Relaxed crystal structures

WSiO5 (Pnma), relaxed in r2SCAN:
{"group": "Pnma", "cell": {"a": 11.315, "b": 5.327, "c": 6.665}, "sites": [["W", "4c", 0.0627, 0.25, 0.1712], ["Si", "4c", 0.1549, 0.75, 0.4721], ["O", "4a", 0, 0, 0], ["O", "8d", 0.1236, 0.5029, 0.3429], ["O", "4c", 0.9202, 0.25, 0.3217], ["O", "4c", 0.2057, 0.25, 0.0251]]}
